Relaxed structures from a DFT study of InCl3 adsorbed on hydroxylated α-Al2O3(0001), with 15.3 bridging OH per nm²

They can include metastable forms and reference structures, such as a clean host or a free molecule. Learned potentials proposed many of the starting structures, and made any amorphous part.

The free adsorbate (3 Cl and 1 In atoms), relaxed in r2SCAN+rVV10:
4
pbc="F F F"
In 0 0 0
Cl 0.503 -2.238 0.143
Cl -2.058 0.668 -0.774
Cl 1.555 1.57 0.632

A slab (49 Al, 3 Cl, 21 H, 1 In and 84 O atoms), relaxed in r2SCAN+rVV10 with the first 35 atoms held:
158
Lattice="12.5758 0 0 -6.2879 10.891 0 0 0 28" pbc="T T F"
Al 0.001 0 5
Al 8.085 1.556 5
Al 3.594 3.112 5
Al -0.897 4.668 5
Al 7.187 6.224 5
Al 2.696 7.78 5
Al -1.796 9.335 5
O 11.002 0.59 5.137
O 1.299 1.069 5.137
O 3.871 1.453 5.137
O 6.511 2.146 5.137
O 9.383 2.625 5.137
O -0.621 3.009 5.137
O 2.019 3.702 5.137
O 4.892 4.181 5.137
O 7.464 4.565 5.137
O -2.472 5.258 5.137
O 0.401 5.737 5.137
O 2.972 6.121 5.137
O 5.612 6.814 5.137
O -4.091 7.293 5.137
O -1.519 7.677 5.137
O 1.121 8.369 5.137
O 3.994 8.848 5.137
O 6.565 9.233 5.137
O -3.37 9.925 5.137
O -0.498 10.404 5.137
O 2.074 10.789 5.137
Al 5.391 1.038 6.002
Al 0.899 2.594 6.002
Al 8.984 4.149 6.002
Al 4.492 5.705 6.002
Al 0.001 7.261 6.002
Al -4.49 8.817 6.002
Al 3.594 10.373 6.002
Al 2.696 0.518 6.281
Al 10.78 2.073 6.279
Al 6.288 3.631 6.281
Al 1.8 5.189 6.282
Al -2.694 6.745 6.279
Al 5.389 8.299 6.282
Al 0.899 9.853 6.283
O 4.277 0.068 7.281
O 6.787 0.558 7.281
O 9.596 0.935 7.276
O -0.216 1.625 7.28
O 2.299 2.114 7.279
O 5.106 2.489 7.282
O 7.872 3.177 7.281
O 10.385 3.676 7.278
O 0.618 4.046 7.278
O 3.381 4.731 7.283
O 5.891 5.223 7.279
O 8.702 5.598 7.282
O -1.116 6.29 7.281
O 1.399 6.784 7.281
O 4.207 7.154 7.279
O 6.969 7.843 7.278
O -3.092 8.336 7.28
O -0.286 8.715 7.281
O 2.478 9.401 7.281
O 4.991 9.895 7.274
O -4.778 10.267 7.275
Al 8.085 1.551 8.149
Al -0.89 4.672 8.136
Al 7.182 6.221 8.147
Al 3.595 3.109 8.153
Al 2.698 7.781 8.162
Al -1.798 9.34 8.156
Al 6.285 10.889 8.151
Al 5.39 1.036 8.617
Al 0.904 2.593 8.61
Al 8.984 4.147 8.6
Al 4.485 5.705 8.617
Al 0.012 7.273 8.616
Al -4.502 8.822 8.61
Al 3.588 10.367 8.614
O 8.366 0.125 9.466
O 11.183 0.48 9.459
O 1.104 0.96 9.457
O 3.871 1.668 9.483
O 6.701 2.046 9.464
O 9.217 2.526 9.459
O -0.626 3.236 9.457
O 2.212 3.592 9.459
O 4.716 4.067 9.479
O 7.465 4.788 9.463
O -2.282 5.143 9.488
O 0.218 5.636 9.467
O 2.971 6.344 9.468
O 5.794 6.697 9.466
O 8.289 7.174 9.454
O -1.513 7.894 9.466
O 1.302 8.267 9.475
O 3.81 8.739 9.462
O 6.554 9.453 9.459
O -3.188 9.816 9.45
O -0.695 10.304 9.485
Al -2.701 6.761 10.338
Al 2.663 0.499 10.388
Al 10.791 2.076 10.375
Al 6.297 3.629 10.384
Al 1.824 5.19 10.419
Al 5.384 8.297 10.398
Al 0.889 9.867 10.443
Al 12.53 0.018 10.727
Al 8.12 1.554 10.714
Al 3.57 3.117 10.72
Al -0.857 4.677 10.687
Al 7.151 6.253 10.72
Al 2.67 7.81 10.738
Al -1.827 9.348 10.738
H 8.698 4.742 11.401
O 7.72 3.12 11.525
O 0.655 4.22 11.546
O -2.988 8.19 11.514
O 7.005 0.468 11.637
O 9.653 1.14 11.562
O -0.414 1.572 11.597
O 2.417 2.002 11.577
H 0.367 2.153 11.614
O 5.111 2.609 11.627
O 3.201 4.638 11.627
O 6.063 5.096 11.618
O 8.739 5.706 11.592
O 1.54 6.671 11.6
O 4.216 7.32 11.567
O 6.768 7.758 11.616
H 7.513 8.381 11.645
O -0.299 8.903 11.604
O 2.263 9.325 11.616
O 5.123 9.779 11.605
O -4.805 10.427 11.558
H 6.203 0.998 11.699
O -1.976 3.628 11.718
H 3.941 5.268 11.658
O -1.327 6.187 11.662
H 2.996 9.952 11.706
O -2.32 10.828 11.659
H 4.57 0.667 11.825
H -0.613 6.848 11.78
H -1.45 3.205 12.415
H 9.778 1.324 12.493
H 2.621 1.802 12.492
H 5.176 3.011 12.499
H 7.712 3.201 12.492
H 0.711 4.37 12.496
H 6.389 4.957 12.515
H 1.812 6.429 12.489
H 4.382 7.534 12.485
H -2.904 8.079 12.477
H -0.132 9.212 12.498
H 5.47 9.526 12.464
H -4.594 10.588 12.477
In -2.553 5.422 13.426
Cl 8.169 4.134 14.362
Cl -0.623 4.404 14.461
Cl -2.746 7.562 14.49

A slab (49 Al, 3 Cl, 21 H, 1 In and 84 O atoms), relaxed in r2SCAN+rVV10 with the first 35 atoms held:
158
Lattice="12.5758 0 0 -6.2879 10.891 0 0 0 28" pbc="T T F"
Al 0.001 0 5
Al 8.085 1.556 5
Al 3.594 3.112 5
Al -0.897 4.668 5
Al 7.187 6.224 5
Al 2.696 7.78 5
Al -1.796 9.335 5
O 11.002 0.59 5.137
O 1.299 1.069 5.137
O 3.871 1.453 5.137
O 6.511 2.146 5.137
O 9.383 2.625 5.137
O -0.621 3.009 5.137
O 2.019 3.702 5.137
O 4.892 4.181 5.137
O 7.464 4.565 5.137
O -2.472 5.258 5.137
O 0.401 5.737 5.137
O 2.972 6.121 5.137
O 5.612 6.814 5.137
O -4.091 7.293 5.137
O -1.519 7.677 5.137
O 1.121 8.369 5.137
O 3.994 8.848 5.137
O 6.565 9.233 5.137
O -3.37 9.925 5.137
O -0.498 10.404 5.137
O 2.074 10.789 5.137
Al 5.391 1.038 6.002
Al 0.899 2.594 6.002
Al 8.984 4.149 6.002
Al 4.492 5.705 6.002
Al 0.001 7.261 6.002
Al -4.49 8.817 6.002
Al 3.594 10.373 6.002
Al 2.7 0.521 6.278
Al 10.778 2.079 6.278
Al 6.289 3.632 6.282
Al 1.798 5.187 6.284
Al -2.694 6.741 6.284
Al 5.39 8.294 6.279
Al 0.897 9.853 6.282
O 4.273 0.065 7.279
O 6.789 0.558 7.276
O 9.597 0.931 7.282
O -0.215 1.623 7.271
O 2.3 2.119 7.275
O 5.109 2.491 7.275
O 7.871 3.177 7.282
O 10.384 3.668 7.283
O 0.612 4.044 7.282
O 3.38 4.739 7.281
O 5.892 5.23 7.278
O 8.701 5.598 7.28
O -1.116 6.287 7.285
O 1.398 6.78 7.282
O 4.206 7.163 7.285
O 6.97 7.843 7.28
O -3.094 8.34 7.281
O -0.285 8.71 7.278
O 2.48 9.4 7.284
O 4.989 9.894 7.272
O -4.774 10.265 7.268
Al 0.004 0 8.095
Al 8.08 1.556 8.152
Al 3.601 3.117 8.157
Al -0.898 4.666 8.165
Al 7.189 6.218 8.156
Al 2.69 7.775 8.159
Al -1.795 9.336 8.152
Al 5.39 1.043 8.611
Al 0.913 2.606 8.608
Al 8.981 4.15 8.619
Al 4.49 5.707 8.62
Al -0.01 7.256 8.62
Al -4.488 8.805 8.611
Al 3.582 10.377 8.605
O 1.136 0.954 9.438
O 6.551 9.444 9.442
O 8.355 0.112 9.468
O 11.2 0.489 9.454
O 3.877 1.687 9.453
O 6.702 2.034 9.462
O 9.204 2.509 9.47
O -0.613 3.213 9.476
O 2.213 3.606 9.454
O 4.714 4.079 9.469
O 7.462 4.787 9.47
O -2.287 5.134 9.482
O 0.211 5.624 9.475
O 2.979 6.36 9.479
O 5.79 6.707 9.475
O 8.295 7.178 9.463
O -1.535 7.901 9.465
O 1.302 8.258 9.467
O 3.806 8.771 9.493
O -3.208 9.822 9.48
O -0.692 10.295 9.452
Al 2.734 0.547 10.409
Al 10.783 2.073 10.376
Al 6.296 3.625 10.407
Al 1.801 5.187 10.407
Al -2.701 6.744 10.412
Al 5.374 8.29 10.399
Al 0.868 9.845 10.391
Al -6.237 10.886 10.592
Al 8.073 1.563 10.722
Al 3.578 3.14 10.733
Al 7.168 6.246 10.729
Al 2.659 7.806 10.739
Al -1.822 9.358 10.723
Al -0.917 4.683 10.752
O 2.423 2.007 11.537
O 6.77 7.81 11.541
O 6.926 0.451 11.586
O 9.642 1.033 11.558
O -0.32 1.48 11.645
H 0.409 2.137 11.625
O 5.117 2.659 11.565
O 7.679 3.079 11.625
O -2.022 3.502 11.609
O 0.629 4.202 11.567
O 3.17 4.657 11.629
O 6.042 5.115 11.614
O 8.7 5.776 11.585
O -1.342 6.207 11.633
O 1.535 6.667 11.603
O 4.195 7.419 11.627
O -2.984 8.262 11.59
O -0.302 8.868 11.558
H 4.4 10.403 11.648
O -2.215 10.879 11.602
H 4.806 0.621 11.665
H 8.422 3.704 11.666
H 3.926 5.263 11.692
H -0.593 6.824 11.68
O 2.181 9.294 11.657
H -4.541 9.529 11.699
O 5.226 9.888 11.682
O -4.798 10.473 11.665
H 2.774 10.033 11.818
H 7.16 0.244 12.493
H 9.779 1.242 12.501
H 2.517 1.807 12.482
H 5.256 2.843 12.494
H -1.763 3.259 12.503
H 0.835 4.31 12.496
H 6.377 4.844 12.472
H 8.884 5.998 12.498
H 1.863 6.407 12.467
H 4.31 7.777 12.511
H 6.656 7.909 12.499
H -2.728 8.062 12.493
H -0.11 9.068 12.474
In 0.105 0.063 13.5
Cl 10.567 0.8 14.444
Cl 1.657 1.583 14.503
Cl 6.752 8.775 14.473

A slab (49 Al, 3 Cl, 21 H, 1 In and 84 O atoms), relaxed in r2SCAN+rVV10 with the first 35 atoms held:
158
Lattice="12.5758 0 0 -6.2879 10.891 0 0 0 28" pbc="T T F"
Al 0.001 0 5
Al 8.085 1.556 5
Al 3.594 3.112 5
Al -0.897 4.668 5
Al 7.187 6.224 5
Al 2.696 7.78 5
Al -1.796 9.335 5
O 11.002 0.59 5.137
O 1.299 1.069 5.137
O 3.871 1.453 5.137
O 6.511 2.146 5.137
O 9.383 2.625 5.137
O -0.621 3.009 5.137
O 2.019 3.702 5.137
O 4.892 4.181 5.137
O 7.464 4.565 5.137
O -2.472 5.258 5.137
O 0.401 5.737 5.137
O 2.972 6.121 5.137
O 5.612 6.814 5.137
O -4.091 7.293 5.137
O -1.519 7.677 5.137
O 1.121 8.369 5.137
O 3.994 8.848 5.137
O 6.565 9.233 5.137
O -3.37 9.925 5.137
O -0.498 10.404 5.137
O 2.074 10.789 5.137
Al 5.391 1.038 6.002
Al 0.899 2.594 6.002
Al 8.984 4.149 6.002
Al 4.492 5.705 6.002
Al 0.001 7.261 6.002
Al -4.49 8.817 6.002
Al 3.594 10.373 6.002
Al 2.695 0.521 6.278
Al 10.781 2.075 6.282
Al 6.289 3.632 6.283
Al 1.798 5.187 6.282
Al -2.695 6.74 6.28
Al 5.389 8.298 6.282
Al 0.901 9.854 6.279
O 4.273 0.065 7.276
O 6.79 0.559 7.28
O 9.595 0.933 7.281
O -0.214 1.621 7.28
O 2.3 2.115 7.278
O 5.108 2.489 7.278
O 7.87 3.177 7.286
O 10.381 3.669 7.28
O 0.614 4.044 7.275
O 3.381 4.737 7.279
O 5.892 5.228 7.282
O 8.699 5.6 7.28
O -1.115 6.287 7.281
O 1.399 6.781 7.278
O 4.209 7.159 7.281
O 6.971 7.845 7.282
O -3.094 8.34 7.274
O -0.284 8.71 7.275
O 2.478 9.403 7.279
O 4.992 9.894 7.278
O -4.772 10.266 7.28
Al -1.794 9.334 8.127
Al 8.086 1.555 8.158
Al 3.598 3.12 8.155
Al -0.896 4.664 8.152
Al 7.186 6.22 8.155
Al 2.695 7.779 8.155
Al 6.285 10.888 8.153
Al 5.397 1.046 8.606
Al 0.902 2.6 8.609
Al 8.976 4.144 8.617
Al 4.493 5.709 8.625
Al 0.002 7.253 8.611
Al -4.498 8.813 8.601
Al 3.589 10.377 8.61
O -1.538 7.89 9.45
O -0.69 10.297 9.449
O 8.359 0.117 9.478
O 11.186 0.483 9.465
O 1.117 0.952 9.454
O 3.879 1.669 9.456
O 6.699 2.037 9.469
O 9.203 2.51 9.479
O -0.62 3.234 9.458
O 2.21 3.599 9.451
O 4.71 4.073 9.473
O 7.465 4.793 9.476
O -2.294 5.138 9.471
O 0.212 5.627 9.465
O 2.977 6.35 9.474
O 5.797 6.715 9.477
O 8.307 7.193 9.463
O 1.304 8.258 9.454
O 3.799 8.754 9.468
O 6.569 9.461 9.464
O -3.182 9.805 9.479
Al 2.705 0.533 10.342
Al 10.799 2.073 10.38
Al 6.289 3.628 10.418
Al 1.801 5.185 10.402
Al -2.703 6.727 10.376
Al 5.367 8.321 10.408
Al 0.886 9.843 10.396
Al 0.02 0.026 10.731
Al 8.062 1.564 10.731
Al 3.565 3.125 10.734
Al -0.922 4.685 10.729
Al 7.167 6.25 10.725
Al 2.669 7.804 10.727
Al -1.772 9.329 10.672
H -4.778 9.399 11.433
O 2.412 1.965 11.514
O 6.81 7.829 11.526
O -0.267 8.868 11.521
O 6.906 0.448 11.583
O 9.613 1.043 11.61
O -0.408 1.54 11.602
H 0.331 2.17 11.65
O 5.103 2.65 11.578
O 7.675 3.084 11.634
O 10.527 3.538 11.604
O 0.615 4.213 11.569
O 3.156 4.64 11.63
O 6.049 5.119 11.62
O 8.709 5.824 11.593
O -1.324 6.226 11.603
O 1.534 6.672 11.592
H -0.548 6.815 11.626
O 4.199 7.379 11.613
O 2.221 9.309 11.635
O 5.237 9.786 11.64
O -4.699 10.367 11.603
O -2.213 10.851 11.638
H 4.809 0.601 11.741
H 8.421 3.704 11.676
H 3.906 5.253 11.702
O -2.864 8.284 11.728
H 2.812 10.065 11.713
H 4.447 10.302 11.825
H -2.318 7.846 12.399
H 7.098 0.201 12.491
H 9.723 1.405 12.493
H 2.471 1.84 12.478
H 5.219 2.852 12.507
H -1.682 3.295 12.459
H 0.8 4.407 12.489
H 6.386 4.855 12.479
H 8.835 6.134 12.493
H 1.847 6.442 12.47
H 4.312 7.773 12.481
H 6.755 7.941 12.488
H -0.201 9.029 12.472
In -3.382 10.054 13.433
Cl 7.688 8.441 14.411
Cl -1.275 9.337 14.415
Cl 2.529 1.285 14.486

A slab (49 Al, 21 H and 84 O atoms), relaxed in r2SCAN+rVV10 with the first 35 atoms held:
154
Lattice="12.5758 0 0 -6.2879 10.891 0 0 0 24" pbc="T T F"
Al 0.001 0 5
Al 8.085 1.556 5
Al 3.594 3.112 5
Al -0.897 4.668 5
Al 7.187 6.224 5
Al 2.696 7.78 5
Al -1.796 9.335 5
O 11.002 0.59 5.137
O 1.299 1.069 5.137
O 3.871 1.453 5.137
O 6.511 2.146 5.137
O 9.383 2.625 5.137
O -0.621 3.009 5.137
O 2.019 3.702 5.137
O 4.892 4.181 5.137
O 7.464 4.565 5.137
O -2.472 5.258 5.137
O 0.401 5.737 5.137
O 2.972 6.121 5.137
O 5.612 6.814 5.137
O -4.091 7.293 5.137
O -1.519 7.677 5.137
O 1.121 8.369 5.137
O 3.994 8.848 5.137
O 6.565 9.233 5.137
O -3.37 9.925 5.137
O -0.498 10.404 5.137
O 2.074 10.789 5.137
Al 5.391 1.038 6.002
Al 0.899 2.594 6.002
Al 8.984 4.149 6.002
Al 4.492 5.705 6.002
Al 0.001 7.261 6.002
Al -4.49 8.817 6.002
Al 3.594 10.373 6.002
Al 2.695 0.517 6.28
Al 10.78 2.075 6.28
Al 6.29 3.632 6.28
Al 1.797 5.189 6.28
Al -2.694 6.744 6.283
Al 5.39 8.298 6.281
Al 0.899 9.853 6.282
O 4.275 0.066 7.286
O 6.787 0.56 7.281
O 9.597 0.935 7.277
O -0.216 1.623 7.278
O 2.299 2.113 7.278
O 5.105 2.488 7.282
O 7.869 3.174 7.278
O 10.383 3.672 7.279
O 0.616 4.045 7.276
O 3.38 4.731 7.282
O 5.891 5.223 7.279
O 8.699 5.598 7.279
O -1.113 6.293 7.28
O 1.401 6.786 7.276
O 4.209 7.154 7.277
O 6.969 7.843 7.278
O -3.092 8.339 7.279
O -0.284 8.717 7.283
O 2.479 9.402 7.28
O 4.991 9.896 7.275
O -4.775 10.268 7.277
Al 8.086 1.555 8.143
Al 3.592 3.109 8.142
Al -0.894 4.674 8.149
Al -6.288 10.889 8.149
Al 7.189 6.223 8.153
Al 2.697 7.78 8.151
Al -1.798 9.333 8.164
Al 5.386 1.034 8.61
Al 0.893 2.596 8.606
Al 8.99 4.154 8.611
Al 4.493 5.706 8.61
Al -0.001 7.273 8.618
Al -4.496 8.813 8.614
Al 3.594 10.371 8.612
O 8.363 0.122 9.461
O 11.184 0.486 9.463
O 1.102 0.964 9.457
O 3.867 1.668 9.481
O 6.691 2.041 9.472
O 9.198 2.524 9.469
O -0.614 3.242 9.461
O 2.206 3.592 9.457
O 4.71 4.066 9.479
O 7.462 4.769 9.46
O -2.281 5.152 9.466
O 0.228 5.636 9.455
O 2.977 6.342 9.462
O 5.802 6.687 9.466
O 8.296 7.183 9.459
O -1.517 7.91 9.475
O 1.304 8.264 9.472
O 3.815 8.739 9.459
O 6.557 9.455 9.456
O -3.19 9.812 9.469
O -0.693 10.315 9.489
Al 2.657 0.499 10.378
Al 10.797 2.099 10.394
Al 6.299 3.63 10.366
Al 1.808 5.192 10.386
Al -2.696 6.744 10.417
Al 5.399 8.284 10.384
Al 0.898 9.864 10.423
Al 12.525 0.02 10.722
Al 8.124 1.554 10.703
Al 3.556 3.119 10.7
Al -0.894 4.712 10.714
Al 7.193 6.229 10.726
Al 2.679 7.811 10.719
Al -1.82 9.353 10.746
O 9.649 1.102 11.549
O 7.01 0.468 11.647
O -0.42 1.556 11.623
O 2.411 2.005 11.58
H 0.345 2.156 11.639
O 5.085 2.618 11.642
O 7.682 3.082 11.611
O -2.041 3.598 11.591
O 0.637 4.22 11.566
O 3.189 4.637 11.629
O 6.049 5.085 11.613
H 3.925 5.273 11.639
O 8.718 5.816 11.607
O -1.292 6.227 11.612
O 1.56 6.669 11.6
O 4.216 7.312 11.566
O 6.762 7.75 11.615
O -2.969 8.226 11.591
O -0.281 8.926 11.605
O 2.273 9.324 11.613
O 5.133 9.766 11.613
O -4.806 10.429 11.555
H 6.185 0.963 11.651
H 8.946 4.877 11.685
H -0.553 6.855 11.651
H 7.528 8.348 11.651
H 3.007 9.953 11.678
O -2.311 10.853 11.665
H 4.564 0.714 11.785
H 1.929 6.415 12.448
H -2.714 7.871 12.446
H 5.551 9.48 12.429
H 9.81 1.26 12.478
H 2.684 1.767 12.466
H 7.353 2.848 12.48
H 5.076 3.108 12.469
H -1.71 3.341 12.454
H 0.782 4.506 12.467
H 6.469 4.936 12.463
H 4.38 7.594 12.465
H -0.079 9.277 12.475
H -4.594 10.624 12.466
